Relaxed structures from a DFT study of Zn on Ge's site at the 90° Shockley partial in Ge (Fd-3m)

They can include metastable forms and reference structures, such as a clean host or a free molecule. Learned potentials proposed many of the starting structures, and made any amorphous part.

The defect in the dipole's cell (Ge575Zn, charge +2), relaxed in r2SCAN:
576
Lattice="19.6782 -19.7375 0.0104 21.9969 19.7375 -0.0297 0 0 16.0607" pbc="T T T"
Ge 20.501 -16.855 0.013
Ge 22.786 -16.022 0.012
Ge 15.736 -13.557 0.007
Ge 22.69 -13.561 0.007
Ge 18.054 -12.736 0.009
Ge 24.972 -12.698 0.004
Ge 11.01 -10.292 0.011
Ge 18.018 -10.266 0.007
Ge 24.942 -10.253 0.001
Ge 20.34 -9.452 0.004
Ge 20.37 -6.986 0.006
Ge 27.26 -6.997 -0.007
Ge 15.729 -6.158 0
Ge 22.693 -6.165 0.001
Ge 29.569 -6.204 0.011
Ge 8.615 -6.147 0.008
Ge 29.595 -3.761 0.027
Ge 36.297 -3.773 -0.01
Ge 8.528 -3.67 -0.002
Ge 15.831 -3.687 0.002
Ge 22.8 -3.7 0.003
Ge 3.83 -2.881 0.022
Ge 18.202 -2.878 0
Ge 25.13 -2.878 -0.008
Ge 18.523 -0.423 0.009
Ge 1.126 0.412 0.033
Ge 20.858 0.415 -0.011
Ge 35.528 2.843 -0.003
Ge 7.673 2.916 -0.006
Ge 21.162 2.87 0.002
Ge 14.361 3.02 0.015
Ge 23.511 3.695 0.001
Ge 37.834 3.711 -0.015
Ge 16.662 3.767 0.001
Ge 30.669 6.073 0.013
Ge 16.725 6.206 0.006
Ge 23.621 6.159 0
Ge 33.008 6.94 -0.015
Ge 19.031 7.007 -0.002
Ge 25.964 6.963 0.002
Ge 25.99 9.436 -0.002
Ge 12.157 9.464 -0.013
Ge 19.051 9.458 0.004
Ge 14.455 10.268 0.022
Ge 21.356 10.28 -0.006
Ge 28.322 10.253 0.008
Ge 21.317 12.741 -0.006
Ge 28.293 12.734 -0.005
Ge 16.714 13.524 -0.011
Ge 23.624 13.56 -0.01
Ge 23.521 16.024 -0.011
Ge 18.882 16.836 -0.011
Ge 31.879 -2.929 0.143
Ge 3.491 -0.416 0.083
Ge 7.949 0.446 0.072
Ge 30.678 3.557 0.069
Ge 14.424 12.706 0.059
Ge 13.925 0.642 0.274
Ge 32.355 -0.535 0.615
Ge 11.604 0.649 1.304
Ge 34.705 -0.588 1.745
Ge 11.043 3.002 1.841
Ge 12.197 -6.086 1.943
Ge 12.232 -3.58 1.876
Ge 24.349 0.398 1.937
Ge 8.716 7.068 1.937
Ge 17.039 -16.85 2.019
Ge 19.338 -16.019 2.022
Ge 19.228 -13.558 2.016
Ge 26.122 -13.526 1.997
Ge 14.523 -12.772 2.015
Ge 21.532 -12.738 2.012
Ge 14.509 -10.281 2.008
Ge 21.494 -10.279 2.01
Ge 28.376 -10.244 1.982
Ge 16.845 -9.455 2.016
Ge 30.69 -9.487 2.002
Ge 9.842 -9.44 2.023
Ge 23.796 -9.45 2.009
Ge 30.679 -7.063 2.011
Ge 16.875 -6.976 2.021
Ge 23.82 -7 2.011
Ge 9.845 -6.93 2.011
Ge 19.218 -6.167 2.015
Ge 26.126 -6.188 2.001
Ge 5.034 -3.692 2.035
Ge 19.326 -3.698 2.021
Ge 26.202 -3.744 2.005
Ge 35.189 -2.976 2.012
Ge 21.674 -2.875 2.008
Ge 28.499 -2.945 2.037
Ge 7.356 -2.831 2.043
Ge 14.674 -2.817 1.987
Ge 28.931 -0.541 1.96
Ge 21.975 -0.418 1.991
Ge 17.49 0.423 2.038
Ge 39.355 0.42 1.989
Ge 4.264 2.886 2.013
Ge 17.723 2.883 2.015
Ge 24.678 2.853 1.994
Ge 27.079 3.625 1.989
Ge 34.222 3.589 1.994
Ge 20.045 3.702 2.008
Ge 6.511 3.767 1.979
Ge 13.273 3.898 1.994
Ge 27.144 6.111 1.996
Ge 34.187 6.093 1.989
Ge 20.153 6.163 2.008
Ge 13.3 6.305 2.01
Ge 29.506 6.907 2.033
Ge 15.609 7.041 2.012
Ge 22.474 6.989 2.004
Ge 29.514 9.417 2.011
Ge 15.61 9.472 2.024
Ge 22.506 9.455 2.005
Ge 17.905 10.287 2.008
Ge 24.829 10.272 2.002
Ge 17.861 12.735 2.008
Ge 24.799 12.742 2.001
Ge 20.153 13.557 2.001
Ge 27.12 13.574 2.002
Ge 20.043 16.013 1.994
Ge 22.328 16.846 1.993
Ge 22.006 19.311 2.001
Ge 32.956 -6.234 2.09
Ge 15.177 -0.384 2.085
Ge 4.669 0.431 2.088
Ge 31.869 2.686 2.076
Ge 32.911 -3.794 2.166
Ge 7.082 -0.359 2.196
Zn 31.14 0.361 2.533
Ge 11.74 -0.357 3.606
Ge 35.734 0.368 3.834
Ge 11.128 -2.767 3.909
Ge 38.153 -0.431 3.937
Ge 27.716 0.33 3.913
Ge 9.889 3.853 3.861
Ge 9.872 6.278 3.922
Ge 20.508 -16.851 4.029
Ge 22.792 -16.015 4.03
Ge 15.728 -13.577 4.019
Ge 22.687 -13.56 4.021
Ge 18.048 -12.75 4.022
Ge 24.977 -12.731 4.015
Ge 11.008 -10.304 4.026
Ge 18.018 -10.28 4.02
Ge 24.937 -10.283 4.014
Ge 20.339 -9.462 4.017
Ge 27.232 -9.463 3.997
Ge 13.335 -9.429 4.007
Ge 20.371 -6.996 4.018
Ge 27.234 -7.033 4.011
Ge 13.349 -6.924 3.985
Ge 29.546 -6.291 4.016
Ge 22.69 -6.17 4.015
Ge 8.684 -6.061 4.029
Ge 15.71 -6.131 4.025
Ge 29.565 -3.881 4.029
Ge 36.312 -3.752 4.037
Ge 22.797 -3.71 4.015
Ge 15.786 -3.648 4.034
Ge 8.669 -3.538 4.023
Ge 3.801 -2.891 4.031
Ge 18.179 -2.863 4.028
Ge 25.117 -2.887 4.009
Ge 3.472 -0.425 4.035
Ge 25.38 -0.433 3.974
Ge 1.144 0.42 4.011
Ge 20.874 0.412 4.031
Ge 28.208 2.771 4.018
Ge 35.493 2.843 3.982
Ge 14.295 2.909 3.98
Ge 21.175 2.87 4.014
Ge 7.622 3.017 4.013
Ge 16.607 3.713 4.015
Ge 23.526 3.69 3.998
Ge 37.816 3.689 3.992
Ge 16.702 6.17 4.019
Ge 23.633 6.161 4.006
Ge 33.003 6.924 4.006
Ge 19.012 6.984 4.01
Ge 25.979 6.968 3.997
Ge 12.161 7.074 4.012
Ge 19.04 9.44 4.011
Ge 12.152 9.495 4.02
Ge 26.009 9.451 4.003
Ge 14.461 10.264 4.032
Ge 21.345 10.268 4.011
Ge 28.347 10.286 4.009
Ge 21.307 12.73 4.009
Ge 28.341 12.785 4.003
Ge 16.713 13.539 4.022
Ge 23.613 13.549 4.005
Ge 23.5 16.011 3.999
Ge 18.888 16.853 3.997
Ge 18.502 -0.408 4.087
Ge 14.034 0.446 4.063
Ge 30.665 3.512 4.088
Ge 30.662 6.044 4.06
Ge 14.436 12.694 4.062
Ge 31.777 -2.931 4.198
Ge 8.048 0.627 4.298
Ge 31.181 -0.567 4.788
Ge 10.358 0.638 5.34
Ge 28.89 -0.653 5.799
Ge 39.342 0.409 5.941
Ge 10.924 2.981 5.87
Ge 17.017 -16.861 6.033
Ge 19.322 -16.032 6.036
Ge 19.219 -13.568 6.033
Ge 26.121 -13.512 6.038
Ge 14.55 -12.742 6.026
Ge 21.525 -12.747 6.03
Ge 14.524 -10.263 6.013
Ge 21.486 -10.286 6.029
Ge 28.383 -10.257 6.001
Ge 23.79 -9.463 6.02
Ge 30.684 -9.458 6.034
Ge 9.839 -9.448 6.034
Ge 16.855 -9.448 6.024
Ge 16.886 -6.977 6.022
Ge 23.809 -7.014 6.025
Ge 30.678 -7.035 6.045
Ge 9.843 -6.942 6.033
Ge 19.226 -6.168 6.023
Ge 26.112 -6.21 6.016
Ge 12.19 -6.093 6.008
Ge 26.17 -3.775 6.024
Ge 5.016 -3.714 6.027
Ge 19.338 -3.703 6.025
Ge 12.218 -3.589 5.984
Ge 28.468 -3.029 6.016
Ge 21.684 -2.876 6.021
Ge 35.162 -2.91 6.031
Ge 7.319 -2.825 6.019
Ge 21.993 -0.422 6.03
Ge 34.87 -0.442 5.963
Ge 24.331 0.413 6.002
Ge 4.269 2.897 6.027
Ge 17.709 2.876 6.027
Ge 24.654 2.866 6.015
Ge 13.233 3.743 5.995
Ge 20.041 3.695 6.015
Ge 27.034 3.661 5.999
Ge 34.309 3.664 6.023
Ge 6.522 3.788 6.042
Ge 27.125 6.136 6.013
Ge 34.228 6.14 6.012
Ge 13.268 6.191 6.005
Ge 20.15 6.161 6.019
Ge 29.478 6.941 6.035
Ge 8.732 7.046 5.956
Ge 15.573 6.998 6.023
Ge 22.476 6.978 6.012
Ge 15.592 9.443 6.038
Ge 22.505 9.445 6.016
Ge 29.504 9.437 6.02
Ge 17.897 10.253 6.018
Ge 24.829 10.258 6.012
Ge 17.865 12.699 6.014
Ge 24.793 12.729 6.009
Ge 20.149 13.557 6.013
Ge 27.112 13.555 6.009
Ge 20.048 16.019 6.007
Ge 22.337 16.848 6.007
Ge 22.03 19.318 5.982
Ge 32.974 -6.25 6.081
Ge 32.939 -3.823 6.137
Ge 14.629 -2.816 6.066
Ge 6.803 -0.386 6.127
Ge 4.5 0.428 6.067
Ge 17.318 0.429 6.094
Ge 31.992 2.781 6.132
Ge 14.894 -0.346 6.202
Ge 32.594 0.365 6.494
Ge 10.227 -0.391 7.619
Ge 10.851 -2.805 7.916
Ge 27.918 0.341 7.87
Ge 36.033 0.379 7.931
Ge 9.891 3.839 7.91
Ge 20.504 -16.855 8.044
Ge 22.789 -16.022 8.043
Ge 15.731 -13.564 8.04
Ge 22.692 -13.56 8.038
Ge 18.05 -12.739 8.041
Ge 24.973 -12.696 8.035
Ge 11.007 -10.299 8.044
Ge 18.016 -10.269 8.038
Ge 24.945 -10.251 8.033
Ge 13.342 -9.455 8.022
Ge 20.338 -9.453 8.035
Ge 27.247 -9.433 8.007
Ge 13.374 -6.967 8
Ge 20.369 -6.986 8.038
Ge 27.268 -6.991 8.025
Ge 15.726 -6.159 8.031
Ge 22.692 -6.165 8.032
Ge 29.576 -6.189 8.047
Ge 8.614 -6.147 8.037
Ge 36.316 -3.788 8.012
Ge 8.527 -3.67 8.028
Ge 15.83 -3.688 8.033
Ge 22.799 -3.7 8.037
Ge 18.201 -2.878 8.031
Ge 25.128 -2.88 8.027
Ge 18.524 -0.423 8.038
Ge 25.506 -0.432 7.966
Ge 38.337 -0.431 7.988
Ge 20.859 0.415 8.015
Ge 28.211 2.806 7.988
Ge 35.521 2.819 8.03
Ge 7.673 2.915 8.025
Ge 21.162 2.87 8.029
Ge 14.361 3.021 8.044
Ge 23.511 3.693 8.022
Ge 37.825 3.705 8.024
Ge 16.663 3.769 8.03
Ge 30.651 6.083 8.038
Ge 16.724 6.209 8.033
Ge 23.621 6.158 8.027
Ge 9.865 6.262 7.965
Ge 32.998 6.933 8.016
Ge 12.164 7.038 8.006
Ge 19.032 7.007 8.027
Ge 25.964 6.96 8.024
Ge 25.99 9.434 8.024
Ge 12.158 9.461 8.016
Ge 19.051 9.459 8.03
Ge 28.322 10.25 8.032
Ge 14.457 10.263 8.047
Ge 21.357 10.278 8.023
Ge 21.316 12.741 8.021
Ge 28.293 12.732 8.022
Ge 16.721 13.513 8.015
Ge 23.624 13.558 8.019
Ge 23.52 16.022 8.017
Ge 18.893 16.837 8.016
Ge 29.61 -3.744 8.057
Ge 3.829 -2.883 8.05
Ge 3.493 -0.417 8.11
Ge 1.129 0.412 8.059
Ge 7.949 0.446 8.102
Ge 30.624 3.581 8.057
Ge 14.43 12.699 8.083
Ge 31.919 -2.972 8.186
Ge 13.926 0.643 8.303
Ge 32.498 -0.641 8.759
Ge 11.604 0.648 9.333
Ge 34.807 -0.629 9.778
Ge 12.232 -3.579 9.905
Ge 11.044 3.001 9.87
Ge 17.045 -16.852 10.049
Ge 19.23 -13.556 10.045
Ge 26.122 -13.528 10.028
Ge 14.502 -12.796 10.045
Ge 21.534 -12.735 10.043
Ge 14.498 -10.298 10.038
Ge 21.498 -10.273 10.04
Ge 28.375 -10.25 10.013
Ge 16.835 -9.464 10.047
Ge 30.689 -9.494 10.031
Ge 23.802 -9.441 10.04
Ge 30.68 -7.075 10.04
Ge 23.83 -6.986 10.04
Ge 9.844 -6.929 10.041
Ge 19.213 -6.171 10.045
Ge 26.14 -6.17 10.031
Ge 12.196 -6.084 9.972
Ge 26.232 -3.715 10.036
Ge 35.222 -3.021 10.046
Ge 21.668 -2.876 10.039
Ge 14.674 -2.815 10.017
Ge 28.798 -0.454 9.993
Ge 21.963 -0.418 10.024
Ge 24.33 0.404 9.971
Ge 39.373 0.42 10.016
Ge 4.264 2.884 10.044
Ge 17.724 2.885 10.044
Ge 24.664 2.858 10.026
Ge 34.171 3.53 10.026
Ge 27.058 3.64 10.02
Ge 20.048 3.703 10.039
Ge 6.511 3.765 10.009
Ge 13.274 3.897 10.024
Ge 27.135 6.122 10.028
Ge 34.158 6.052 10.019
Ge 20.154 6.164 10.037
Ge 13.301 6.304 10.039
Ge 15.61 7.041 10.04
Ge 22.475 6.987 10.034
Ge 8.716 7.065 9.966
Ge 29.51 9.424 10.041
Ge 22.506 9.453 10.035
Ge 17.908 10.284 10.038
Ge 24.829 10.268 10.031
Ge 17.864 12.731 10.039
Ge 24.799 12.74 10.031
Ge 20.156 13.556 10.032
Ge 27.119 13.571 10.031
Ge 20.047 16.01 10.024
Ge 22.332 16.844 10.024
Ge 22.018 19.31 10.03
Ge 19.342 -16.017 10.052
Ge 9.839 -9.438 10.052
Ge 16.87 -6.983 10.051
Ge 32.969 -6.276 10.129
Ge 5.032 -3.694 10.065
Ge 19.322 -3.7 10.052
Ge 28.544 -2.915 10.071
Ge 7.355 -2.832 10.072
Ge 15.178 -0.383 10.115
Ge 4.667 0.429 10.118
Ge 17.492 0.425 10.068
Ge 31.708 2.763 10.134
Ge 29.494 6.922 10.061
Ge 15.612 9.472 10.054
Ge 32.952 -3.854 10.19
Ge 7.08 -0.36 10.226
Ge 31.086 0.358 10.45
Ge 11.74 -0.357 11.636
Ge 11.127 -2.766 11.939
Ge 35.783 0.362 11.861
Ge 9.89 3.85 11.891
Ge 15.726 -13.58 12.047
Ge 18.046 -12.75 12.05
Ge 24.976 -12.732 12.045
Ge 18.017 -10.281 12.049
Ge 24.934 -10.285 12.044
Ge 20.338 -9.461 12.046
Ge 27.228 -9.468 12.026
Ge 13.333 -9.429 12.036
Ge 20.372 -6.995 12.047
Ge 27.23 -7.039 12.04
Ge 13.348 -6.924 12.014
Ge 29.54 -6.307 12.041
Ge 22.69 -6.167 12.044
Ge 22.798 -3.706 12.043
Ge 25.119 -2.885 12.036
Ge 25.35 -0.426 12.016
Ge 38.184 -0.433 11.968
Ge 1.144 0.419 12.046
Ge 27.666 0.374 11.975
Ge 35.491 2.831 12.005
Ge 14.296 2.91 12.011
Ge 21.174 2.871 12.047
Ge 7.622 3.014 12.043
Ge 16.608 3.714 12.045
Ge 23.526 3.691 12.038
Ge 37.813 3.688 12.015
Ge 23.632 6.162 12.04
Ge 9.872 6.275 11.952
Ge 33 6.926 12.036
Ge 19.013 6.984 12.042
Ge 25.978 6.968 12.036
Ge 12.161 7.069 12.042
Ge 19.04 9.44 12.044
Ge 12.153 9.488 12.05
Ge 26.009 9.452 12.037
Ge 21.346 10.268 12.042
Ge 28.346 10.287 12.043
Ge 21.307 12.73 12.041
Ge 28.34 12.786 12.036
Ge 23.614 13.548 12.037
Ge 23.501 16.01 12.032
Ge 18.898 16.848 12.032
Ge 20.511 -16.852 12.059
Ge 22.793 -16.015 12.06
Ge 22.686 -13.56 12.051
Ge 11.006 -10.303 12.054
Ge 8.683 -6.059 12.059
Ge 15.709 -6.131 12.055
Ge 29.563 -3.902 12.055
Ge 36.327 -3.769 12.08
Ge 15.784 -3.648 12.065
Ge 8.669 -3.537 12.053
Ge 3.802 -2.892 12.063
Ge 18.176 -2.863 12.058
Ge 3.471 -0.426 12.068
Ge 18.499 -0.407 12.119
Ge 14.034 0.447 12.094
Ge 20.871 0.414 12.066
Ge 28.172 2.807 12.067
Ge 30.646 6.084 12.102
Ge 16.702 6.171 12.05
Ge 14.465 10.251 12.07
Ge 14.445 12.676 12.107
Ge 16.72 13.525 12.059
Ge 31.791 -3.002 12.204
Ge 30.611 3.583 12.165
Ge 8.047 0.625 12.329
Ge 31.218 -0.651 12.734
Ge 10.358 0.637 13.371
Ge 28.91 -0.651 13.793
Ge 10.923 2.979 13.9
Ge 14.525 -10.26 14.041
Ge 28.382 -10.259 14.03
Ge 23.79 -9.462 14.049
Ge 26.113 -6.208 14.045
Ge 12.19 -6.092 14.038
Ge 26.175 -3.77 14.05
Ge 12.218 -3.588 14.014
Ge 28.477 -3.032 14.038
Ge 7.319 -2.825 14.05
Ge 34.901 -0.442 13.973
Ge 39.34 0.409 13.984
Ge 13.233 3.743 14.027
Ge 20.041 3.696 14.049
Ge 34.316 3.672 14.046
Ge 34.233 6.147 14.039
Ge 13.268 6.19 14.037
Ge 8.732 7.044 13.985
Ge 22.475 6.979 14.047
Ge 22.505 9.446 14.048
Ge 24.828 10.259 14.045
Ge 24.793 12.73 14.042
Ge 20.15 13.556 14.047
Ge 27.112 13.556 14.042
Ge 20.05 16.018 14.045
Ge 22.338 16.848 14.042
Ge 22.028 19.317 14.02
Ge 17.018 -16.861 14.058
Ge 19.323 -16.031 14.063
Ge 19.22 -13.567 14.061
Ge 26.12 -13.513 14.067
Ge 14.554 -12.738 14.053
Ge 21.526 -12.746 14.059
Ge 21.487 -10.285 14.058
Ge 30.685 -9.465 14.063
Ge 9.839 -9.445 14.064
Ge 16.857 -9.446 14.053
Ge 16.887 -6.975 14.051
Ge 23.809 -7.011 14.054
Ge 30.677 -7.042 14.072
Ge 9.843 -6.939 14.062
Ge 32.972 -6.253 14.119
Ge 19.227 -6.167 14.052
Ge 5.016 -3.713 14.06
Ge 19.338 -3.703 14.054
Ge 21.683 -2.875 14.05
Ge 35.153 -2.913 14.058
Ge 14.629 -2.815 14.096
Ge 21.991 -0.421 14.067
Ge 4.499 0.427 14.1
Ge 17.317 0.43 14.126
Ge 24.328 0.414 14.051
Ge 31.992 2.813 14.145
Ge 4.269 2.897 14.058
Ge 17.709 2.877 14.058
Ge 24.655 2.868 14.059
Ge 27.035 3.664 14.068
Ge 6.522 3.788 14.071
Ge 27.125 6.14 14.057
Ge 20.15 6.161 14.052
Ge 15.574 6.994 14.057
Ge 29.477 6.952 14.085
Ge 15.593 9.438 14.077
Ge 29.503 9.444 14.06
Ge 17.897 10.251 14.053
Ge 17.866 12.698 14.055
Ge 32.927 -3.825 14.178
Ge 6.802 -0.386 14.16
Ge 14.893 -0.346 14.233
Ge 32.625 0.398 14.4
Ge 10.227 -0.391 15.651
Ge 10.852 -2.805 15.947
Ge 27.988 0.306 15.925
Ge 9.89 3.84 15.94
Ge 27.245 -9.438 16.035
Ge 13.375 -6.963 16.029
Ge 25.544 -0.435 15.997
Ge 38.312 -0.433 16.026
Ge 36 0.391 15.978
Ge 28.256 2.783 16.033
Ge 9.864 6.264 15.996
Ge 12.163 7.04 16.038
Ge 13.346 -9.451 16.051
